Relaxed surfaces of CdZnS4 (P21/c)

Miller indices refer to the conventional cell with roughly a = 6.1 Å, b = 6.1 Å, c = 6.1 Å, beta = 90.2°. A slab's termination, or an adsorbate's site, needn't be the most stable one. Unless it was free, the lattice is the bulk crystal's, which may come from another functional.

A (010) slab (4 Cd, 16 S and 4 Zn atoms), relaxed in r2SCAN:
24
Lattice="6.134 0 0 -0.0595 6.1468 0 0 0 24.9154" pbc="T T F"
S 0.76 3.621 7.134
S 3.595 5.506 7.167
Cd -0.038 5.997 7.956
Zn 3.025 3.335 8.077
S 5.457 2.484 8.171
S 2.57 0.635 8.425
S 2.471 3.722 10.337
S 5.364 5.545 10.427
Zn 3.019 0.089 10.818
Cd 6.041 2.973 10.776
S 0.651 0.536 11.505
S 3.534 2.437 11.585
S 3.505 5.51 13.331
S 0.622 3.609 13.41
Zn 2.989 3.162 14.097
Cd 6.011 6.047 14.139
S 5.393 2.471 14.489
S 2.501 0.649 14.578
S 2.54 3.708 16.491
S 5.428 5.557 16.745
Zn 3.054 0.262 16.838
Cd -0.008 2.923 16.959
S 3.625 2.433 17.748
S 0.789 0.547 17.782

A (001) slab (4 Cd, 16 S and 4 Zn atoms), relaxed in r2SCAN:
24
Lattice="6.134 0 0 0 6.1524 0 0 0 24.8614" pbc="T T F"
S 0.728 5.534 7.088
S 2.59 2.321 7.169
Cd 0.162 3.064 7.91
Zn 2.854 0.034 8.069
S 5.497 0.518 8.197
S 3.654 3.692 8.357
S 2.582 0.676 10.327
S 0.767 3.655 10.372
Cd 6.11 0.043 10.775
Zn 3.225 3.153 10.769
S 5.53 2.563 11.49
S 3.637 5.51 11.546
S 2.645 2.434 13.315
S 0.752 5.639 13.372
Zn 3.058 0.076 14.092
Cd 0.173 3.119 14.086
S 5.516 0.579 14.489
S 3.701 3.752 14.534
S 2.629 0.616 16.505
S 0.785 3.594 16.664
Zn 3.429 3.111 16.792
Cd 6.121 6.14 16.952
S 3.692 5.397 17.692
S 5.555 2.458 17.774

A (100) slab (4 Cd, 16 S and 4 Zn atoms), relaxed in r2SCAN with the first 12 atoms held:
24
Lattice="6.1524 0 0 0 6.1471 0 0 0 24.7798" pbc="T T F"
S 2.539 0.618 10.075
S 0.538 3.691 10.075
Cd 0 0.059 10.766
Cd 3.076 3.133 10.766
S 5.615 2.575 11.456
S 3.614 5.648 11.456
S 2.423 2.527 13.324
S 0.653 5.601 13.324
Zn 3.076 0.089 13.832
Zn 0 3.163 13.832
S 5.499 0.725 14.341
S 3.73 3.798 14.341
S 2.421 2.289 7.081
S 0.655 5.363 7.081
Zn 0.223 2.92 7.862
Zn 2.854 5.993 7.862
S 5.521 0.553 8.08
S 3.707 3.626 8.08
S 2.524 0.586 16.319
S 0.552 3.66 16.319
Cd 6.016 0.052 16.814
Cd 3.213 3.125 16.814
S 5.633 2.5 17.688
S 3.595 5.573 17.688

A (10-2) slab (8 Cd, 32 S and 8 Zn atoms), relaxed in r2SCAN:
48
Lattice="6.1524 0 0 0 13.775 0 0 0 25.3287" pbc="T T F"
S 5.967 1.981 7.716
S 2.112 9.778 7.7
Cd 3.589 1.626 7.874
S 5.588 11.776 8.063
S 3.791 4.988 8.256
S 0.35 10 8.714
Zn 5.959 4.086 8.849
Zn 3.49 11.164 8.811
S 2.458 3.553 8.992
S 0.57 6.491 9.032
S 2.582 13.389 9.081
Cd 6.151 0.162 9.621
Cd 3.029 6.805 9.938
S 5.618 7.253 10.63
S 3.67 0.346 10.721
S 3.857 10.366 11.037
S 5.494 3.501 11.115
Zn 0.143 9.613 11.342
Zn 3.046 2.81 11.363
S 0.659 1.975 11.625
S 2.516 8.861 11.576
S 0.572 12.031 11.697
S 2.569 5.169 11.983
Cd 6.136 5.568 12.633
Cd 3.06 12.298 12.695
S 5.645 12.698 13.346
S 3.648 5.835 13.632
S 3.735 2.117 13.704
S 5.592 9.005 13.753
Zn 6.122 1.282 13.966
Zn 3.219 8.253 13.987
S 2.418 0.59 14.213
S 0.781 7.5 14.291
S 0.594 3.745 14.608
S 2.542 10.613 14.698
Cd 6.105 11.062 15.391
Cd 3.075 3.929 15.707
S 5.658 4.478 16.248
S 5.534 0.538 16.336
S 3.646 11.375 16.296
Zn 2.883 0.005 16.479
Zn 0.414 6.702 16.518
S 3.426 7.866 16.614
S 0.715 12.878 17.073
S 2.512 6.091 17.266
Cd 0.513 2.465 17.455
S 2.891 2.111 17.612
S 5.188 8.088 17.629
